Relaxed surfaces of Y2Ni3Zn (R-3m)

Miller indices refer to the conventional cell with roughly a = 5.2 Å, c = 11.9 Å. A slab's termination, or an adsorbate's site, needn't be the most stable one. Unless it was free, the lattice is the bulk crystal's, which may come from another functional.

A (20-25) slab (36 Ni, 24 Y and 12 Zn atoms), relaxed in RPBE with the first 30 atoms held:
72
Lattice="10.632 0 0 -2.658 11.2977 0 0 0 25.4374" pbc="T T F"
Y 0 3.422 10.816
Y 5.316 3.422 10.816
Zn 0 8.171 11.029
Zn 5.316 8.171 11.029
Y 2.658 1.622 11.242
Y 7.974 1.622 11.242
Ni 2.658 4.565 11.874
Ni 7.974 4.565 11.874
Ni -1.329 10.214 11.874
Ni 1.329 10.214 11.874
Ni 3.987 10.214 11.874
Ni 6.645 10.214 11.874
Y 2.658 7.508 12.506
Y 7.974 7.508 12.506
Zn 0 0.959 12.719
Zn 5.316 0.959 12.719
Y 0 5.708 12.931
Y 5.316 5.708 12.931
Ni 1.329 3.002 13.563
Ni 3.987 3.002 13.563
Ni 6.645 3.002 13.563
Ni 9.303 3.002 13.563
Ni 0 8.65 13.563
Ni 5.316 8.65 13.563
Y 2.658 0.295 14.196
Y 7.974 0.295 14.196
Zn 2.658 5.044 14.408
Zn 7.974 5.044 14.408
Y 2.658 9.793 14.621
Y 7.974 9.793 14.621
Zn -0.001 0.063 7.844
Y -0.044 5.053 7.943
Y 5.365 5.083 7.946
Ni -0.001 7.649 8.686
Ni 5.313 7.66 8.687
Ni 1.335 2.017 8.809
Ni 9.299 2.013 8.806
Y 2.654 7.787 8.757
Ni 4.027 2.04 8.87
Ni 6.599 2.035 8.867
Y 7.975 8.233 8.927
Y 0.156 10.546 9.067
Y 5.158 10.546 9.065
Zn 2.652 4.132 9.234
Zn 7.98 4.097 9.289
Ni 5.314 0.391 10.231
Ni 6.652 6.038 10.246
Ni 0.001 0.373 10.252
Ni -1.336 6.039 10.253
Ni 1.277 5.989 10.288
Ni 4.038 5.989 10.28
Ni 1.381 7.226 15.149
Ni 0.002 1.526 15.206
Ni 5.315 1.545 15.185
Ni -1.38 7.226 15.157
Ni 3.994 7.176 15.185
Ni 6.638 7.177 15.191
Zn 5.31 9.118 16.148
Zn 0.006 9.083 16.203
Y 2.502 2.67 16.37
Y 8.132 2.669 16.372
Y 5.315 4.983 16.511
Ni -1.369 11.176 16.567
Ni 1.323 11.198 16.628
Ni 3.991 11.203 16.631
Ni 6.691 11.18 16.571
Y 0.004 5.429 16.68
Ni 2.659 5.566 16.751
Ni 7.977 5.555 16.751
Y 7.925 8.132 17.491
Y 2.702 8.162 17.494
Zn 5.317 1.855 17.593

A (20-25) slab (36 Ni, 24 Y and 12 Zn atoms), relaxed in RPBE with the first 37 atoms held:
72
Lattice="10.632 0 0 -2.658 11.2977 0 0 0 25.4374" pbc="T T F"
Zn -0.001 0.063 6.594
Y -0.044 5.053 6.693
Y 5.365 5.083 6.696
Ni -0.001 7.649 7.436
Ni 5.313 7.66 7.437
Y 2.654 7.787 7.507
Ni 1.335 2.017 7.559
Ni 4.027 2.04 7.62
Ni 6.599 2.035 7.617
Ni 9.299 2.013 7.556
Y 7.975 8.233 7.677
Y 0.156 10.546 7.817
Y 5.158 10.546 7.815
Zn 2.652 4.132 7.984
Zn 7.98 4.097 8.039
Ni 0.001 0.373 9.002
Ni 5.314 0.391 8.981
Ni -1.336 6.039 9.003
Ni 1.277 5.989 9.038
Ni 4.038 5.989 9.03
Ni 6.652 6.038 8.996
Y 0 3.422 9.566
Y 5.316 3.422 9.566
Zn 0 8.171 9.779
Zn 5.316 8.171 9.779
Y 2.658 1.622 9.992
Y 7.974 1.622 9.992
Ni 2.658 4.565 10.624
Ni 7.974 4.565 10.624
Ni -1.329 10.214 10.624
Ni 1.329 10.214 10.624
Ni 3.987 10.214 10.624
Ni 6.645 10.214 10.624
Y 2.658 7.508 11.256
Y 7.974 7.508 11.256
Zn 0 0.959 11.469
Zn 5.316 0.959 11.469
Y 5.319 5.589 11.873
Y -0.002 5.57 11.958
Ni 1.323 2.968 12.347
Ni 9.307 2.966 12.35
Ni 0.006 8.64 12.263
Ni 5.309 8.632 12.259
Ni 3.998 2.976 12.362
Ni 6.635 2.974 12.364
Y 2.654 0.34 12.938
Y 7.976 0.346 12.934
Zn 7.95 4.979 13.149
Zn 2.682 4.978 13.151
Y 7.977 9.799 13.349
Y 2.652 9.82 13.382
Ni 5.314 1.517 13.945
Ni -1.395 7.216 13.913
Ni 1.397 7.216 13.908
Ni 3.984 7.163 13.935
Ni 6.647 7.164 13.939
Ni 0.002 1.501 13.974
Zn 5.307 9.113 14.845
Zn 0.008 9.064 14.946
Y 2.474 2.694 15.163
Y 8.16 2.696 15.165
Ni -1.366 11.155 15.316
Ni 6.686 11.158 15.317
Y 5.315 5.028 15.416
Ni 1.305 11.197 15.383
Ni 4.008 11.199 15.384
Ni 2.655 5.59 15.499
Ni 7.98 5.586 15.496
Y 0.003 5.575 15.638
Y 2.734 8.194 16.248
Y 7.897 8.183 16.238
Zn 5.318 1.856 16.341

A (20-25) slab with CO2H added as an adsorbate (1 C, 1 H, 36 Ni, 2 O, 24 Y and 12 Zn atoms), relaxed in RPBE with the first 37 atoms held:
76
Lattice="10.632 0 0 -2.658 11.2977 0 0 0 25.4374" pbc="T T F"
Zn -0.001 0.063 6.594
Y -0.044 5.053 6.693
Y 5.365 5.083 6.696
Ni -0.001 7.649 7.436
Ni 5.313 7.66 7.437
Y 2.654 7.787 7.507
Ni 1.335 2.017 7.559
Ni 4.027 2.04 7.62
Ni 6.599 2.035 7.617
Ni 9.299 2.013 7.556
Y 7.975 8.233 7.677
Y 0.156 10.546 7.817
Y 5.158 10.546 7.815
Zn 2.652 4.132 7.984
Zn 7.98 4.097 8.039
Ni 0.001 0.373 9.002
Ni 5.314 0.391 8.981
Ni -1.336 6.039 9.003
Ni 1.277 5.989 9.038
Ni 4.038 5.989 9.03
Ni 6.652 6.038 8.996
Y 0 3.422 9.566
Y 5.316 3.422 9.566
Zn 0 8.171 9.779
Zn 5.316 8.171 9.779
Y 2.658 1.622 9.992
Y 7.974 1.622 9.992
Ni 2.658 4.565 10.624
Ni 7.974 4.565 10.624
Ni -1.329 10.214 10.624
Ni 1.329 10.214 10.624
Ni 3.987 10.214 10.624
Ni 6.645 10.214 10.624
Y 2.658 7.508 11.256
Y 7.974 7.508 11.256
Zn 0 0.959 11.469
Zn 5.316 0.959 11.469
Y 5.3 5.589 11.862
Y 0.018 5.576 11.955
Ni 5.311 8.635 12.247
Ni 0.009 8.64 12.262
Ni 1.314 2.979 12.383
Ni 3.999 2.983 12.368
Ni 6.63 2.974 12.374
Ni 9.304 2.962 12.354
Y 7.972 0.327 12.924
Y 2.649 0.363 12.942
Zn 7.954 4.974 13.134
Zn 2.678 4.959 13.257
Y 2.642 9.82 13.337
Y 7.971 9.789 13.345
Ni 5.316 1.502 13.943
Ni 6.632 7.143 13.927
Ni -1.397 7.197 13.914
Ni 1.408 7.235 13.94
Ni 3.987 7.166 13.919
Ni -0.02 1.486 13.967
Zn 5.301 9.091 14.841
Zn -0.026 9.059 14.913
Y 8.099 2.656 15.155
Y 2.365 2.628 15.298
Y 5.311 4.961 15.335
Ni -1.377 11.152 15.31
Ni 6.661 11.152 15.306
Ni 1.297 11.145 15.391
Ni 3.974 11.142 15.388
Ni 7.967 5.531 15.477
Y 0.005 5.415 15.585
Ni 2.706 5.868 15.602
Y 7.886 8.101 16.219
Zn 5.269 1.794 16.34
Y 2.678 8.481 16.296
O 1.329 3.872 16.954
C 2.241 4.866 17.071
O 2.687 5.013 18.369
H 2.249 4.317 18.904

A (20-25) slab with CO2H added as an adsorbate (1 C, 1 H, 36 Ni, 2 O, 24 Y and 12 Zn atoms), relaxed in RPBE with the first 37 atoms held:
76
Lattice="10.632 0 0 -2.658 11.2977 0 0 0 25.4374" pbc="T T F"
Zn -0.001 0.063 6.594
Y -0.044 5.053 6.693
Y 5.365 5.083 6.696
Ni -0.001 7.649 7.436
Ni 5.313 7.66 7.437
Y 2.654 7.787 7.507
Ni 1.335 2.017 7.559
Ni 4.027 2.04 7.62
Ni 6.599 2.035 7.617
Ni 9.299 2.013 7.556
Y 7.975 8.233 7.677
Y 0.156 10.546 7.817
Y 5.158 10.546 7.815
Zn 2.652 4.132 7.984
Zn 7.98 4.097 8.039
Ni 0.001 0.373 9.002
Ni 5.314 0.391 8.981
Ni -1.336 6.039 9.003
Ni 1.277 5.989 9.038
Ni 4.038 5.989 9.03
Ni 6.652 6.038 8.996
Y 0 3.422 9.566
Y 5.316 3.422 9.566
Zn 0 8.171 9.779
Zn 5.316 8.171 9.779
Y 2.658 1.622 9.992
Y 7.974 1.622 9.992
Ni 2.658 4.565 10.624
Ni 7.974 4.565 10.624
Ni -1.329 10.214 10.624
Ni 1.329 10.214 10.624
Ni 3.987 10.214 10.624
Ni 6.645 10.214 10.624
Y 2.658 7.508 11.256
Y 7.974 7.508 11.256
Zn 0 0.959 11.469
Zn 5.316 0.959 11.469
Y 0.005 5.574 11.934
Y 5.301 5.58 11.922
Ni 1.33 2.964 12.337
Ni 9.311 2.965 12.349
Ni 0.009 8.639 12.256
Ni 5.311 8.632 12.264
Ni 3.982 2.975 12.36
Ni 6.639 2.972 12.353
Y 2.656 0.309 12.913
Y 7.978 0.346 12.929
Zn 7.961 4.98 13.147
Zn 2.655 4.998 13.223
Y 7.968 9.798 13.345
Y 2.665 9.812 13.363
Ni 5.31 1.51 13.933
Ni -1.387 7.216 13.902
Ni 1.408 7.212 13.899
Ni 3.98 7.186 13.932
Ni 0.008 1.502 13.971
Ni 6.649 7.162 13.959
Zn 0.008 9.059 14.915
Zn 5.312 9.108 14.858
Y 2.49 2.674 15.104
Y 8.163 2.698 15.163
Ni -1.354 11.16 15.303
Ni 6.689 11.168 15.313
Ni 1.303 11.174 15.377
Ni 4.007 11.174 15.383
Y 5.346 5.035 15.538
Ni 7.997 5.578 15.492
Y 0.02 5.549 15.569
Ni 2.716 5.711 15.596
Y 7.936 8.177 16.225
Zn 5.327 1.801 16.328
Y 2.676 8.462 16.374
C 3.303 6.057 17.322
O 4.43 5.323 17.835
O 2.954 7.023 18.112
H 4.74 5.772 18.65

A (20-25) slab with CO2H added as an adsorbate (1 C, 1 H, 36 Ni, 2 O, 24 Y and 12 Zn atoms), relaxed in RPBE with the first 37 atoms held:
76
Lattice="10.632 0 0 -2.658 11.2977 0 0 0 25.4374" pbc="T T F"
Zn -0.001 0.063 6.594
Y -0.044 5.053 6.693
Y 5.365 5.083 6.696
Ni -0.001 7.649 7.436
Ni 5.313 7.66 7.437
Y 2.654 7.787 7.507
Ni 1.335 2.017 7.559
Ni 4.027 2.04 7.62
Ni 6.599 2.035 7.617
Ni 9.299 2.013 7.556
Y 7.975 8.233 7.677
Y 0.156 10.546 7.817
Y 5.158 10.546 7.815
Zn 2.652 4.132 7.984
Zn 7.98 4.097 8.039
Ni 0.001 0.373 9.002
Ni 5.314 0.391 8.981
Ni -1.336 6.039 9.003
Ni 1.277 5.989 9.038
Ni 4.038 5.989 9.03
Ni 6.652 6.038 8.996
Y 0 3.422 9.566
Y 5.316 3.422 9.566
Zn 0 8.171 9.779
Zn 5.316 8.171 9.779
Y 2.658 1.622 9.992
Y 7.974 1.622 9.992
Ni 2.658 4.565 10.624
Ni 7.974 4.565 10.624
Ni -1.329 10.214 10.624
Ni 1.329 10.214 10.624
Ni 3.987 10.214 10.624
Ni 6.645 10.214 10.624
Y 2.658 7.508 11.256
Y 7.974 7.508 11.256
Zn 0 0.959 11.469
Zn 5.316 0.959 11.469
Y 5.32 5.61 11.839
Y -0.002 5.57 11.993
Ni 5.308 8.634 12.241
Ni 1.327 2.966 12.336
Ni 9.308 2.965 12.341
Ni 0.007 8.638 12.279
Ni 4.006 2.981 12.357
Ni 6.623 2.979 12.364
Y 2.657 0.342 12.945
Y 7.972 0.35 12.922
Zn 2.7 4.973 13.135
Zn 7.932 4.975 13.135
Y 2.633 9.802 13.432
Y 7.994 9.777 13.385
Ni 5.304 1.53 13.945
Ni -1.405 7.217 13.921
Ni 1.407 7.216 13.916
Ni 3.984 7.164 13.941
Ni 6.646 7.166 13.945
Ni 0.01 1.495 13.963
Zn 5.307 9.141 14.764
Zn 0.009 9.039 15.029
Y 2.422 2.715 15.165
Y 8.208 2.716 15.159
Y 5.313 4.96 15.325
Ni -1.366 11.162 15.327
Ni 6.681 11.173 15.302
Ni 1.294 11.212 15.393
Ni 4.024 11.224 15.366
Ni 2.646 5.617 15.467
Ni 7.985 5.617 15.467
Y 0.001 5.68 15.712
Zn 5.321 1.867 16.336
Y 2.913 8.188 16.434
Y 7.723 8.195 16.417
O 4.195 8.226 18.304
O 6.46 8.24 18.301
C 5.328 8.304 18.872
H 5.328 8.438 19.972

A (20-25) slab with CO2H added as an adsorbate (1 C, 1 H, 36 Ni, 2 O, 24 Y and 12 Zn atoms), relaxed in RPBE with the first 37 atoms held:
76
Lattice="10.632 0 0 -2.658 11.2977 0 0 0 25.4374" pbc="T T F"
Zn -0.001 0.063 6.594
Y -0.044 5.053 6.693
Y 5.365 5.083 6.696
Ni -0.001 7.649 7.436
Ni 5.313 7.66 7.437
Y 2.654 7.787 7.507
Ni 1.335 2.017 7.559
Ni 4.027 2.04 7.62
Ni 6.599 2.035 7.617
Ni 9.299 2.013 7.556
Y 7.975 8.233 7.677
Y 0.156 10.546 7.817
Y 5.158 10.546 7.815
Zn 2.652 4.132 7.984
Zn 7.98 4.097 8.039
Ni 0.001 0.373 9.002
Ni 5.314 0.391 8.981
Ni -1.336 6.039 9.003
Ni 1.277 5.989 9.038
Ni 4.038 5.989 9.03
Ni 6.652 6.038 8.996
Y 0 3.422 9.566
Y 5.316 3.422 9.566
Zn 0 8.171 9.779
Zn 5.316 8.171 9.779
Y 2.658 1.622 9.992
Y 7.974 1.622 9.992
Ni 2.658 4.565 10.624
Ni 7.974 4.565 10.624
Ni -1.329 10.214 10.624
Ni 1.329 10.214 10.624
Ni 3.987 10.214 10.624
Ni 6.645 10.214 10.624
Y 2.658 7.508 11.256
Y 7.974 7.508 11.256
Zn 0 0.959 11.469
Zn 5.316 0.959 11.469
Y 5.292 5.57 11.88
Y 0.009 5.548 12
Ni 5.329 8.638 12.237
Ni -0.011 8.654 12.251
Ni 1.325 2.976 12.388
Ni 3.992 2.997 12.409
Ni 6.642 2.96 12.381
Ni 9.293 2.951 12.35
Y 7.984 0.322 12.925
Y 2.652 0.381 12.958
Zn 7.935 4.981 13.131
Zn 2.665 4.993 13.3
Y 2.642 9.813 13.345
Y 7.982 9.781 13.339
Ni 1.399 7.25 13.845
Ni -0.027 1.437 13.95
Ni -1.396 7.214 13.902
Ni 4.002 7.184 13.854
Ni 6.651 7.155 13.92
Ni 5.333 1.514 13.983
Zn 5.305 9.055 14.85
Zn -0.009 9.042 14.933
Y 8.174 2.7 15.147
Ni -1.375 11.128 15.33
Ni 6.682 11.116 15.321
Y 2.358 2.596 15.404
Y 5.242 4.965 15.413
Ni 4.061 11.102 15.386
Ni 1.284 11.15 15.407
Ni 8 5.577 15.466
Ni 2.71 6.325 15.689
Y 0.115 5.611 15.76
Y 7.884 8.14 16.236
Zn 5.447 1.571 16.446
Y 2.66 8.795 16.46
O 3.667 4.003 16.659
O 1.35 4.076 16.795
C 2.56 4.868 17.033
H 2.628 5.058 18.117

A (20-25) slab with CO2H added as an adsorbate (1 C, 1 H, 36 Ni, 2 O, 24 Y and 12 Zn atoms), relaxed in RPBE with the first 37 atoms held:
76
Lattice="10.632 0 0 -2.658 11.2977 0 0 0 25.4374" pbc="T T F"
Zn -0.001 0.063 6.594
Y -0.044 5.053 6.693
Y 5.365 5.083 6.696
Ni -0.001 7.649 7.436
Ni 5.313 7.66 7.437
Y 2.654 7.787 7.507
Ni 1.335 2.017 7.559
Ni 4.027 2.04 7.62
Ni 6.599 2.035 7.617
Ni 9.299 2.013 7.556
Y 7.975 8.233 7.677
Y 0.156 10.546 7.817
Y 5.158 10.546 7.815
Zn 2.652 4.132 7.984
Zn 7.98 4.097 8.039
Ni 0.001 0.373 9.002
Ni 5.314 0.391 8.981
Ni -1.336 6.039 9.003
Ni 1.277 5.989 9.038
Ni 4.038 5.989 9.03
Ni 6.652 6.038 8.996
Y 0 3.422 9.566
Y 5.316 3.422 9.566
Zn 0 8.171 9.779
Zn 5.316 8.171 9.779
Y 2.658 1.622 9.992
Y 7.974 1.622 9.992
Ni 2.658 4.565 10.624
Ni 7.974 4.565 10.624
Ni -1.329 10.214 10.624
Ni 1.329 10.214 10.624
Ni 3.987 10.214 10.624
Ni 6.645 10.214 10.624
Y 2.658 7.508 11.256
Y 7.974 7.508 11.256
Zn 0 0.959 11.469
Zn 5.316 0.959 11.469
Y 5.319 5.607 11.852
Y -0.008 5.547 12.077
Ni 1.328 2.959 12.327
Ni 4.008 2.973 12.348
Ni 6.629 2.976 12.348
Ni 9.293 2.963 12.329
Ni 0.009 8.643 12.259
Ni 5.309 8.646 12.267
Y 2.661 0.356 12.936
Y 7.968 0.363 12.955
Zn 2.716 4.974 13.113
Zn 7.907 4.979 13.138
Y 2.656 9.812 13.424
Y 7.969 9.788 13.368
Ni 5.323 1.527 13.936
Ni 3.985 7.169 13.923
Ni 6.653 7.172 13.928
Ni -0.009 1.495 13.955
Ni -1.388 7.243 13.981
Ni 1.396 7.235 13.96
Zn 0.005 9.133 14.868
Zn 5.291 9.107 14.884
Y 2.417 2.738 15.161
Y 8.257 2.757 15.177
Ni -1.372 11.189 15.308
Ni 6.686 11.16 15.33
Y 5.341 5.047 15.402
Ni 2.651 5.589 15.427
Ni 1.298 11.249 15.379
Ni 4.013 11.22 15.401
Ni 8.038 5.631 15.461
Y 0.049 5.835 15.966
Zn 5.341 1.907 16.319
Y 2.679 8.136 16.362
Y 7.898 8.235 16.379
O 0.774 7.518 17.786
O -1.348 8.157 18.244
C -0.116 8.107 18.509
H 0.236 8.598 19.437
